Relaxed structures from a DFT study of these cases:
- a Zn vacancy near the interface of amorphous Al2O3 on amorphous InGaZn4O7
- a Zn vacancy with added H near the interface of amorphous Al2O3 on amorphous InGaZn4O7

They can include metastable forms and reference structures, such as a clean host or a free molecule. Learned potentials proposed many of the starting structures, and made any amorphous part.

A periodic cell (Al52Ga11In11O155Zn43, charge -2), relaxed in r2SCAN:
272
Lattice="11 0 0 0 11 0 0 0 25.5228" pbc="T T T"
Al 3.615 1.347 0.043
Zn 3.561 4.405 0.063
Zn 0.553 1.327 0.221
O 5.521 3.9 0.175
O 8.563 7.738 0.16
Al 10.663 4.578 0.354
Zn 2.212 6.98 0.408
Zn 5.067 8.608 0.358
Ga 6.63 0.468 0.522
Zn 10.503 7.911 0.517
O 6.993 9.701 0.565
In 7.523 5.772 0.673
O 3.191 8.839 0.785
O 2.968 5.6 1.447
O 5.957 7.179 1.393
Zn 8.625 2.219 1.465
O 3.973 1.821 1.707
O 10.434 1.502 1.841
O 6.868 1.294 2.142
O 7.771 3.886 2.07
O 10.846 4.445 2.138
O 0.857 7.588 2.141
In 7.738 8.403 2.106
In 5.715 3.145 2.293
Zn 4.452 6.488 2.407
O 8.534 6.494 2.507
Zn 1.332 5.684 2.613
Zn 2.393 8.871 2.662
Zn 10.783 10.829 2.818
O 9.559 9.312 2.897
O 1.712 10.653 2.931
Ga 3.073 0.908 3.078
Zn 0.341 2.733 3.164
O 4.868 4.833 3.314
In 8.947 4.767 3.631
O 6.954 9.546 3.623
Zn 10.521 7.716 3.678
O 3.8 7.875 3.651
O 2.173 2.399 3.784
Zn 6.307 0.577 3.902
O 4.405 10.945 3.878
O 5.521 2.475 4.382
O 1.976 5.427 4.447
Zn 5.317 8.865 4.489
Ga 8.649 9.966 4.564
O 10.213 3.286 4.7
In 3.423 3.796 4.686
O 10.3 0.102 4.776
Zn 5.75 5.695 4.832
O 9.989 6.185 4.946
O 0.913 8.318 4.973
Zn 2.597 7.274 5.122
O 7.573 4.964 5.272
O 7.698 0.361 5.371
Zn 0.926 10.233 5.443
O 6.362 7.328 5.559
O 9.003 8.508 5.612
In 0.395 4.767 5.74
Zn 4.336 0.405 5.784
Zn 9.463 1.538 5.884
Ga 8.133 6.804 5.918
O 4.66 4.61 6.09
O 2.468 0.165 6.219
In 6.475 3.191 6.18
O 5.223 9.715 6.23
O 1.888 3.517 6.615
O 3.281 7.739 6.848
In 10.682 7.862 6.785
Zn 6.778 10.715 7.019
O 5.47 1.391 7.062
Zn 1.586 1.597 7.066
O 8.225 2.411 7.102
Zn 5.44 8.162 7.323
O 0.653 6.071 7.408
O 0.722 9.51 7.453
Zn 2.787 9.541 7.507
O 10.748 1.446 7.562
O 8.838 6.9 7.681
Zn 4.7 5.069 7.972
O 6.27 3.999 8.195
Zn 2.4 6.758 8.234
Zn 9.722 2.822 8.497
Ga 2.016 3.811 8.479
O 5.546 6.714 8.518
O 6.932 9.499 8.53
Zn 4.288 1.129 8.593
Zn 0.043 10.841 8.692
Zn 6.998 2.299 8.763
O 2.637 2.108 8.876
Zn 7.289 5.601 8.914
O 3.923 10.246 8.915
Zn 10.265 5.662 8.992
O 3.139 5.09 9.129
O 8.82 4.43 9.224
O 0.444 3.937 9.376
In 8.548 8.363 9.592
O 2.413 7.737 9.837
O 9.562 10.173 9.764
O 10.52 7.299 9.937
O 5.708 1.365 9.954
O 8.535 2.034 10.007
Zn 5.84 10.192 10.092
O 1.271 10.968 10.214
O 7.453 6.884 10.449
Zn 5.533 7.277 10.378
In 2.922 9.604 10.716
Ga 8.639 0.425 10.885
In 2.192 1.702 10.978
Ga 8.471 3.676 11.025
Ga 1.025 7.341 10.975
Zn 3.482 5.139 11.214
O 6.651 3.939 11.273
Zn 0.555 4.389 11.317
O 4.84 8.857 11.263
Ga 5.48 2.5 11.376
O 7.256 10.412 11.424
Zn 10.861 10.099 11.497
O 3.776 3.217 11.551
O 9.752 4.758 11.724
O 3.504 0.327 11.852
O 10.034 0.756 11.996
O 1.706 5.86 12.002
O 4.944 6.142 11.954
O 1.266 8.834 12.019
O 0.93 2.745 12.24
Zn 6.642 5.437 12.607
O 9.544 8.987 12.645
O 8.421 2.634 12.86
Zn 4.776 7.832 12.984
O 5.672 1.654 13.114
Ga 10.227 2.217 13.136
Zn 7.797 9.533 13.063
Al 4.173 0.583 13.43
Zn 9.732 5.485 13.506
O 8.006 6.206 13.697
Zn 0.054 8.643 13.675
Zn 4.321 3.367 13.92
O 3.039 7.583 13.88
Al 2.013 6.137 13.973
Ga 7.113 2.509 14.104
O 6.351 8.325 14.129
Zn 1.644 2.693 14.158
O 2.74 4.505 14.209
O 0.249 6.74 14.214
O 3.278 1.72 14.337
O 10.483 3.868 14.317
O 6.163 4.137 14.28
O 4.251 10.025 14.336
O 0.157 1.371 14.461
O 7.219 10.632 14.627
O 1.275 9.711 14.825
Al 2.878 8.977 14.931
Al 7.588 7.304 14.975
Al 5.796 9.771 15.247
Al 0.368 0.069 15.531
O 7.774 1.921 15.763
O 9.02 7.879 15.87
Al 8.13 0.22 15.968
Al 10.719 3.835 16.032
Al 5.889 4.809 16.005
O 4.364 5.766 16.006
O 1.84 6.072 15.989
Al 0.191 6.745 16.037
O 9.728 10.483 15.976
O 4.59 3.318 16.144
Al 2.979 4.493 16.107
O 1.476 3.327 16.219
O 6.859 6.399 16.29
O 5.314 0.205 16.551
O 10.094 5.473 16.586
O 3.186 8.467 16.588
O 6.28 8.917 16.721
O 0.93 0.575 17.045
O 7.375 4.181 16.954
Al 9.739 9.016 16.961
Al 4.827 1.837 17.06
O 0.335 8.237 17.05
O 9.854 2.906 17.198
Al 3.486 6.545 17.384
Al 1.61 2.061 17.482
Al 7.96 2.583 17.496
Al 8.485 5.454 17.475
O 7.722 0.008 17.718
Al 6.399 7.497 17.816
Al 1.918 8.7 17.811
O 3.277 1.59 17.92
O 3.062 4.769 17.913
Al 6.048 10.279 17.965
O 6.157 2.353 18.193
O 4.988 6.619 18.455
O 7.752 6.638 18.605
O 2.397 7.24 18.622
O 9.486 9.453 18.673
O 2.195 10.072 18.845
O 1.086 2.976 18.899
O 9.139 4.598 19.046
O 8.794 1.92 19.053
Al 10.19 3.116 19.053
O 5.998 8.868 19.107
Al 8.919 0.159 19.217
Al 3.296 0.397 19.235
O 5.053 0.158 19.322
Al 2.492 4.211 19.454
Al 5.715 3.109 19.701
O 6.428 4.701 20.047
O 3.914 3.118 20.095
O 1.125 5.315 20.069
Al 8.181 5.632 20.13
Al 5.176 5.949 20.073
Al 9.996 8.512 20.061
O 0.721 8.433 20.174
O 10.664 0.272 20.274
Al 2.013 6.985 20.332
Al 1.167 10.168 20.428
O 9.364 6.984 20.466
O 3.557 5.592 20.637
Al 5.031 8.658 20.57
O 7.747 10.847 20.553
O 2.434 0.444 20.801
Al 6.083 0.358 20.838
O 10.515 3.056 20.916
O 3.303 8.346 20.986
O 5.879 2.079 21.137
O 5.841 7.169 21.194
Al 0.559 4.377 21.421
O 9.491 9.192 21.636
Al 10.725 1.461 21.66
O 5.29 10.004 21.659
Al 4.231 2.638 21.837
O 8.358 5.546 22.011
O 2.174 3.77 22.052
O 1.822 6.647 22.146
Al 9.025 7.298 22.183
Al 8.397 10.504 22.222
O 0.934 10.08 22.383
O 9.225 1.149 22.532
Al 3.268 5.34 22.509
Al 2.331 0.331 22.599
O 3.942 1.161 22.783
O 4.696 4.082 22.814
Al 2.966 8.07 22.758
O 1.048 1.638 22.93
O 6.831 0.327 23.005
O 10.772 4.817 22.966
O 7.629 7.926 23.009
Al 5.965 7.216 23.079
O 4.2 6.824 23.166
Al 8.935 4.588 23.339
O 10.431 7.498 23.269
O 7.536 3.375 23.4
Al 10.606 9.309 23.396
Al 5.064 10.566 23.386
O 3.252 9.84 23.485
Al 7.889 1.659 23.572
Al 0.808 6.364 23.674
Al 1.634 3.272 23.786
O 8.956 9.952 23.892
Al 6.021 4.212 23.997
O 2.262 5.094 24.096
O 5.742 8.863 24.078
O 6.527 5.871 24.194
O 1.931 7.861 24.238
Al 7.703 8.876 24.555
O 3.016 2.751 24.78
Al 2.11 9.566 25.016
O 5.04 0.407 25.08
O 0.384 3.159 25.116
O 9.059 4.731 25.119
O 0.286 9.525 25.11
O 7.999 1.46 25.293
O 2.166 0.33 25.442
O 0.323 6.152 25.443

A periodic cell (Al52Ga11In11O155Zn43), relaxed in r2SCAN:
272
Lattice="11 0 0 0 11 0 0 0 25.5228" pbc="T T T"
O 2.18 0.327 0.023
Zn 3.581 4.404 0.04
Al 3.621 1.358 0.06
Zn 0.546 1.323 0.195
O 5.525 3.885 0.17
O 8.564 7.766 0.172
Al 10.683 4.584 0.343
Zn 2.26 6.969 0.37
Zn 10.519 7.908 0.427
Zn 5.089 8.64 0.391
Ga 6.646 0.509 0.517
O 7.006 9.74 0.599
In 7.561 5.815 0.659
O 3.21 8.843 0.802
Zn 8.631 2.299 1.441
O 3.006 5.605 1.438
O 6.015 7.197 1.431
O 3.986 1.853 1.718
O 10.429 1.537 1.837
O 6.887 1.351 2.142
O 7.757 3.968 2.071
O 10.864 4.473 2.127
O 0.88 7.601 2.075
In 7.755 8.443 2.122
In 5.702 3.173 2.282
Zn 4.481 6.495 2.387
O 8.704 6.585 2.536
Zn 1.364 5.697 2.566
Zn 2.379 8.87 2.651
Zn 10.735 10.88 2.806
O 9.55 9.343 2.975
Ga 3.079 0.929 3.064
Zn 0.354 2.777 3.14
O 1.693 10.662 3.053
O 4.89 4.847 3.329
Zn 10.506 7.661 3.511
In 8.949 4.822 3.629
O 3.822 7.878 3.638
O 6.966 9.52 3.695
Zn 6.347 0.548 3.839
O 2.176 2.422 3.77
O 4.433 10.935 3.814
O 5.446 2.438 4.427
O 1.958 5.471 4.429
Zn 5.258 8.936 4.493
Ga 8.677 9.981 4.628
O 10.215 3.376 4.663
In 3.406 3.835 4.684
O 10.314 0.131 4.8
Zn 5.738 5.779 4.832
O 0.985 8.373 4.808
O 9.952 6.323 5.032
Zn 2.653 7.27 5.105
Zn 1.111 10.333 5.177
O 7.567 5.039 5.253
O 7.672 0.377 5.383
Zn 4.402 0.591 5.681
In 0.378 4.827 5.716
O 6.354 7.375 5.664
Zn 9.471 1.561 5.886
O 8.937 8.633 5.869
Ga 8.143 6.857 5.966
O 2.535 0.286 6.123
In 6.488 3.245 6.113
O 4.668 4.669 6.064
O 5.021 9.742 6.253
O 1.851 3.559 6.558
In 10.812 8.01 6.556
O 3.344 7.663 6.863
Zn 6.669 10.685 6.929
Zn 1.53 1.632 6.96
O 8.258 2.545 7.021
O 5.507 1.398 7.137
Zn 2.99 9.602 7.311
O 0.546 6.203 7.375
Zn 5.432 8.097 7.353
O 0.929 9.493 7.41
O 10.731 1.479 7.544
O 8.631 6.837 7.816
Zn 4.67 5.069 7.962
O 6.214 3.96 8.139
Zn 2.296 6.79 8.203
Ga 2 3.798 8.436
O 6.741 9.432 8.424
Zn 9.639 2.828 8.494
Zn 4.21 1.105 8.606
Zn 0.153 10.836 8.575
Zn 6.824 2.196 8.654
Zn 7.264 5.514 8.71
O 5.658 6.683 8.748
O 2.563 2.084 8.823
Zn 10.177 5.638 8.781
O 3.068 5.139 8.945
O 3.924 10.207 8.926
O 0.366 3.977 9.256
In 8.375 8.567 9.33
O 8.734 4.503 9.371
O 9.581 10.223 9.502
O 8.34 2 9.86
O 2.595 7.592 9.946
O 5.63 1.262 10.004
O 10.659 7.079 10.039
Zn 5.75 10.155 10.113
O 1.297 10.918 10.159
Zn 4.639 7.063 10.337
Ga 8.71 0.407 10.718
O 9.359 7.332 10.727
In 2.897 9.625 10.711
In 2.128 1.678 10.95
Ga 8.339 3.524 11.014
Ga 1.208 7.259 11.123
Zn 0.507 4.345 11.18
O 7.422 10.176 11.18
O 4.8 8.796 11.27
Ga 5.423 2.417 11.412
O 3.73 3.103 11.413
O 6.57 3.886 11.355
O 10.205 1.091 11.515
Zn 10.915 10.273 11.531
O 3.398 0.29 11.915
O 9.749 4.257 11.891
O 1.227 8.841 11.981
Zn 3.441 4.844 12.067
O 1.632 5.756 12.109
O 4.901 6.101 12.062
O 1.057 2.836 12.253
O 8.305 2.3 12.827
Zn 6.537 5.285 12.78
O 9.642 9.572 12.861
Ga 10.202 2.324 12.981
Zn 4.811 7.853 13.043
Zn 7.78 9.665 13.049
O 5.559 1.607 13.171
Al 4.074 0.518 13.485
Zn 9.688 5.394 13.492
O 7.998 6.223 13.611
Zn 0.031 8.663 13.665
O 2.992 7.545 13.855
Al 1.918 6.124 14.032
O 2.832 4.503 14.129
O 0.137 6.77 14.129
O 6.43 8.38 14.109
O 0.094 1.266 14.228
Ga 7.098 2.352 14.15
Zn 1.593 2.602 14.169
Zn 4.369 3.17 14.228
O 10.437 3.82 14.356
O 6.2 4.05 14.367
O 4.252 9.954 14.356
O 3.209 1.62 14.468
O 7.173 10.736 14.623
O 1.287 9.689 14.828
Al 2.862 8.918 14.947
Al 7.626 7.296 14.952
Al 5.809 9.79 15.273
Al 0.326 0.069 15.43
O 7.772 1.926 15.833
O 9.123 7.825 15.826
O 1.671 5.987 15.863
Al 8.127 0.223 16
O 4.33 5.761 16.011
Al 0.027 6.791 15.966
O 9.706 10.466 15.972
Al 10.722 3.851 16.061
Al 2.918 4.544 16.11
Al 5.895 4.818 16.069
O 1.486 3.314 16.172
O 4.592 3.311 16.228
O 6.829 6.418 16.238
O 5.307 0.182 16.579
O 10.063 5.459 16.594
O 3.188 8.382 16.592
O 6.373 8.927 16.718
O 0.897 0.621 16.926
O 7.359 4.199 17.037
O 0.338 8.215 17.05
Al 9.755 9.016 16.969
Al 4.835 1.81 17.132
O 9.851 2.93 17.229
Al 1.617 2.047 17.453
Al 7.955 2.581 17.545
Al 3.57 6.556 17.452
Al 8.543 5.391 17.56
O 7.725 0.013 17.747
Al 6.446 7.487 17.809
Al 1.91 8.664 17.814
O 3.266 1.571 17.935
O 3.011 4.813 17.895
Al 6.067 10.267 17.99
O 6.165 2.34 18.24
O 5.064 6.558 18.459
O 7.8 6.635 18.591
O 2.448 7.243 18.651
O 9.483 9.444 18.676
O 2.162 10.076 18.804
O 1.099 2.975 18.869
O 8.805 1.919 19.081
Al 10.212 3.098 19.076
O 9.172 4.591 19.112
O 5.974 8.84 19.095
Al 8.925 0.156 19.238
Al 3.292 0.365 19.23
O 5.051 0.142 19.331
Al 2.488 4.206 19.435
Al 5.732 3.127 19.736
O 3.926 3.157 20.082
O 6.464 4.711 20.087
O 1.149 5.306 20.082
Al 5.207 5.954 20.114
Al 9.999 8.512 20.07
Al 8.194 5.637 20.17
O 0.727 8.42 20.162
O 10.665 0.262 20.269
Al 2.033 6.981 20.35
Al 1.167 10.157 20.418
O 9.356 6.996 20.49
Al 5.036 8.671 20.589
O 7.738 10.841 20.564
O 3.579 5.622 20.655
O 2.436 0.431 20.787
Al 6.078 0.373 20.852
O 10.561 3.035 20.923
O 3.305 8.372 20.999
O 5.863 2.089 21.158
O 5.857 7.19 21.215
Al 0.589 4.362 21.429
O 9.504 9.202 21.65
Al 10.739 1.441 21.669
O 5.297 10.014 21.678
Al 4.199 2.666 21.842
O 8.368 5.563 22.045
O 2.21 3.753 22.061
O 1.833 6.657 22.156
Al 9.027 7.313 22.207
Al 8.393 10.507 22.232
O 0.947 10.077 22.367
O 9.23 1.15 22.529
Al 3.291 5.359 22.521
Al 2.343 0.326 22.583
O 3.939 1.173 22.779
O 4.709 4.104 22.819
Al 2.969 8.094 22.768
O 1.059 1.622 22.946
O 6.837 0.34 23.024
O 10.795 4.813 22.966
O 7.632 7.949 23.027
Al 5.971 7.238 23.104
O 4.206 6.853 23.184
Al 8.961 4.585 23.344
O 10.435 7.51 23.293
O 7.554 3.388 23.402
Al 10.613 9.33 23.383
Al 5.069 10.592 23.399
O 3.253 9.866 23.509
Al 7.902 1.672 23.569
Al 0.818 6.368 23.666
Al 1.644 3.267 23.789
O 8.963 9.969 23.903
Al 6.039 4.222 23.999
O 2.279 5.1 24.098
O 5.754 8.887 24.111
O 6.525 5.888 24.221
O 1.933 7.882 24.245
Al 7.701 8.908 24.566
O 3.014 2.746 24.785
Al 2.122 9.582 25.036
O 5.05 0.429 25.094
O 0.385 3.156 25.11
O 9.074 4.74 25.126
O 0.295 9.563 25.1
O 8.02 1.49 25.296
O 0.343 6.15 25.43

A periodic cell (Al52Ga11In11O155Zn43, charge -2), relaxed in r2SCAN:
272
Lattice="11 0 0 0 11 0 0 0 25.5228" pbc="T T T"
Zn 3.546 4.392 0.06
O 5.516 3.912 0.163
O 8.559 7.724 0.169
Zn 0.552 1.297 0.266
Al 10.65 4.555 0.349
Zn 2.192 6.989 0.423
Zn 5.052 8.612 0.35
Ga 6.617 0.449 0.505
Zn 10.491 7.895 0.533
O 6.989 9.685 0.569
In 7.491 5.755 0.663
O 3.178 8.838 0.771
O 2.935 5.581 1.434
O 5.925 7.18 1.365
Zn 8.615 2.172 1.456
O 3.941 1.841 1.653
O 10.416 1.472 1.865
O 7.757 3.84 2.024
O 6.837 1.284 2.113
O 10.809 4.419 2.138
O 0.838 7.586 2.141
In 7.708 8.385 2.128
In 5.692 3.142 2.28
Zn 4.42 6.49 2.375
O 8.433 6.451 2.498
Zn 1.298 5.673 2.597
Zn 2.389 8.892 2.66
O 1.699 10.678 2.777
O 9.524 9.296 2.94
Zn 10.779 10.811 2.906
Ga 3.049 0.921 3.025
Zn 0.334 2.71 3.176
O 4.867 4.854 3.283
In 8.936 4.708 3.562
O 3.751 7.848 3.634
Zn 10.534 7.735 3.709
O 6.917 9.507 3.665
Zn 6.277 0.538 3.839
O 2.162 2.397 3.769
O 4.379 10.929 3.785
O 5.422 2.492 4.35
O 1.938 5.386 4.416
Zn 5.267 8.808 4.508
Ga 8.627 9.944 4.608
O 10.196 3.251 4.728
In 3.434 3.793 4.666
O 10.326 0.043 4.85
Zn 5.741 5.742 4.788
O 9.951 6.139 4.851
O 0.868 8.287 5.024
Zn 2.539 7.23 5.108
O 7.729 0.472 5.216
O 7.54 4.866 5.185
O 6.45 7.319 5.559
Zn 0.927 10.17 5.603
Zn 4.348 0.45 5.673
In 0.379 4.782 5.735
O 8.959 8.484 5.673
Ga 8.198 6.673 5.815
Zn 9.488 1.59 5.854
O 4.638 4.692 6.061
O 2.486 0.161 6.22
In 6.395 3.259 6.191
O 4.994 9.663 6.196
O 1.872 3.539 6.625
O 3.258 7.55 6.821
O 5.32 1.532 6.942
In 10.568 7.909 6.911
Zn 7.013 0.343 7.081
Zn 1.626 1.599 7.073
O 8.062 2.204 7.203
Zn 6.071 8.509 7.35
Zn 3.273 9.445 7.282
O 0.621 6.09 7.417
O 10.753 1.484 7.538
O 0.745 9.447 7.515
O 8.886 6.568 7.555
Zn 4.775 5.457 7.84
O 6.314 4.228 8.131
Zn 2.31 6.817 8.254
O 6.926 9.964 8.338
Zn 4.319 1.16 8.545
Ga 2.097 3.857 8.47
O 5.764 6.982 8.492
Zn 9.765 2.737 8.601
Zn 0.023 10.82 8.634
Zn 7.443 5.766 8.803
O 2.66 2.136 8.87
Zn 7.035 2.64 8.941
Zn 10.301 5.579 8.873
O 3.973 10.284 8.907
O 3.237 5.142 9.084
O 8.844 4.347 9.335
O 0.533 3.96 9.431
O 9.644 10.095 9.743
O 5.739 1.483 9.873
O 2.523 7.706 9.901
Zn 5.869 10.188 9.964
O 8.654 1.994 10.138
O 1.292 0.008 10.211
O 10.653 6.965 10.229
Zn 5.532 7.294 10.371
In 2.957 9.651 10.639
Ga 8.591 0.231 10.694
O 7.32 6.49 10.701
In 2.215 1.733 10.949
Ga 8.492 3.635 11.139
Zn 3.518 5.09 11.133
Ga 1.244 7.243 11.088
O 4.851 8.867 11.248
Zn 10.887 10.018 11.272
Ga 5.432 2.382 11.415
O 6.663 3.769 11.378
Zn 0.476 4.392 11.37
O 7.108 10.529 11.43
O 3.754 3.189 11.573
In 9.031 7.037 11.561
O 3.565 0.356 11.81
O 9.67 4.92 11.848
O 4.869 6.147 11.957
O 1.217 8.83 12.012
O 0.713 2.612 12.13
O 1.765 5.741 12.088
O 9.725 0.275 12.227
Zn 6.541 5.383 12.54
O 9.382 8.655 12.754
Ga 10.21 1.823 13.026
O 8.579 2.71 12.982
Zn 4.757 7.852 12.962
Zn 7.787 9.738 13.019
O 5.658 1.64 13.194
Al 4.122 0.574 13.44
O 8.053 6.242 13.608
Zn 0.083 8.652 13.662
Zn 9.644 5.229 13.814
O 3.025 7.572 13.884
Zn 4.321 3.318 13.952
Al 2.035 6.092 14.023
Ga 7.143 2.498 14.115
Zn 1.539 2.78 14.128
O 6.345 8.339 14.104
O 0.282 6.767 14.239
O 3.157 1.721 14.255
O 6.212 4.139 14.274
O 2.77 4.468 14.258
O 4.236 10.029 14.348
O 10.786 3.949 14.447
O 0.141 1.354 14.481
O 7.231 10.644 14.646
O 1.273 9.72 14.807
Al 7.595 7.343 14.941
Al 2.873 8.966 14.935
Al 5.797 9.766 15.243
Al 0.382 0.061 15.56
O 7.805 1.918 15.781
O 9.021 7.885 15.858
Al 8.14 0.214 15.997
Al 5.925 4.811 15.992
O 4.379 5.721 16.022
O 1.862 6.034 16.029
Al 0.235 6.759 16.047
O 9.737 10.474 15.977
O 4.626 3.264 16.121
Al 3.029 4.425 16.144
Al 10.854 3.878 16.163
O 6.862 6.403 16.228
O 1.558 3.276 16.304
O 5.336 0.192 16.557
O 10.137 5.506 16.646
O 3.184 8.459 16.586
O 6.293 8.906 16.709
O 7.414 4.193 16.942
O 0.354 8.251 17.048
Al 9.744 9.004 16.963
O 0.94 0.547 17.077
Al 4.862 1.815 17.091
O 9.89 2.936 17.228
Al 3.484 6.504 17.39
Al 1.648 2.012 17.544
Al 7.99 2.597 17.505
Al 8.534 5.435 17.512
O 7.735 10.98 17.73
Al 6.402 7.476 17.79
Al 1.937 8.692 17.827
O 3.104 4.73 17.946
O 3.316 1.554 17.951
Al 6.064 10.256 17.974
O 6.19 2.363 18.199
O 4.997 6.598 18.442
O 7.754 6.62 18.587
O 2.4 7.217 18.618
O 9.501 9.437 18.674
O 1.106 2.941 18.946
O 2.23 10.055 18.864
O 8.814 1.898 19.044
Al 10.204 3.097 19.086
O 9.137 4.578 19.074
O 5.995 8.84 19.093
Al 8.937 0.139 19.225
O 5.096 0.152 19.336
Al 3.338 0.369 19.275
Al 2.515 4.193 19.495
Al 5.734 3.093 19.718
O 6.435 4.691 20.048
O 3.936 3.088 20.111
O 1.119 5.302 20.06
Al 8.169 5.625 20.142
Al 5.175 5.932 20.064
Al 10.005 8.501 20.066
O 0.731 8.421 20.167
O 10.678 0.26 20.274
Al 2.012 6.968 20.33
Al 1.182 10.155 20.444
O 9.351 6.98 20.46
O 3.556 5.566 20.628
Al 5.035 8.634 20.562
O 7.767 10.819 20.555
O 2.451 0.421 20.822
Al 6.114 0.339 20.874
O 10.503 3.047 20.931
O 3.308 8.318 20.977
O 5.908 2.067 21.15
O 5.848 7.147 21.183
Al 0.553 4.373 21.422
O 9.509 9.177 21.641
Al 10.729 1.448 21.665
O 5.293 9.975 21.651
Al 4.255 2.612 21.85
O 2.167 3.767 22.034
O 8.364 5.536 22.01
O 1.819 6.631 22.138
Al 9.028 7.286 22.184
Al 8.41 10.479 22.227
O 0.935 10.069 22.393
O 9.227 1.129 22.528
Al 3.264 5.321 22.507
Al 2.33 0.32 22.625
O 3.956 1.137 22.785
O 4.699 4.072 22.802
Al 2.968 8.049 22.753
O 1.05 1.636 22.914
O 6.83 0.31 22.973
O 10.77 4.796 22.971
O 7.63 7.922 23
Al 5.968 7.205 23.073
O 4.203 6.805 23.154
Al 8.931 4.575 23.34
O 10.432 7.477 23.268
O 7.532 3.361 23.388
Al 10.609 9.289 23.406
Al 5.06 10.531 23.378
O 3.259 9.809 23.47
Al 7.884 1.645 23.555
Al 0.812 6.347 23.681
Al 1.622 3.263 23.778
O 8.956 9.934 23.896
Al 6.02 4.204 23.989
O 2.252 5.082 24.085
O 5.745 8.848 24.072
O 6.536 5.86 24.173
O 1.929 7.842 24.231
Al 7.705 8.856 24.564
O 3.032 2.753 24.731
Al 2.102 9.551 25.002
O 5.034 0.38 25.063
O 0.393 3.134 25.131
O 9.05 4.718 25.113
O 0.283 9.502 25.114
O 2.158 0.334 25.34
O 7.989 1.432 25.272
O 0.316 6.132 25.448
Al 3.611 1.343 25.517
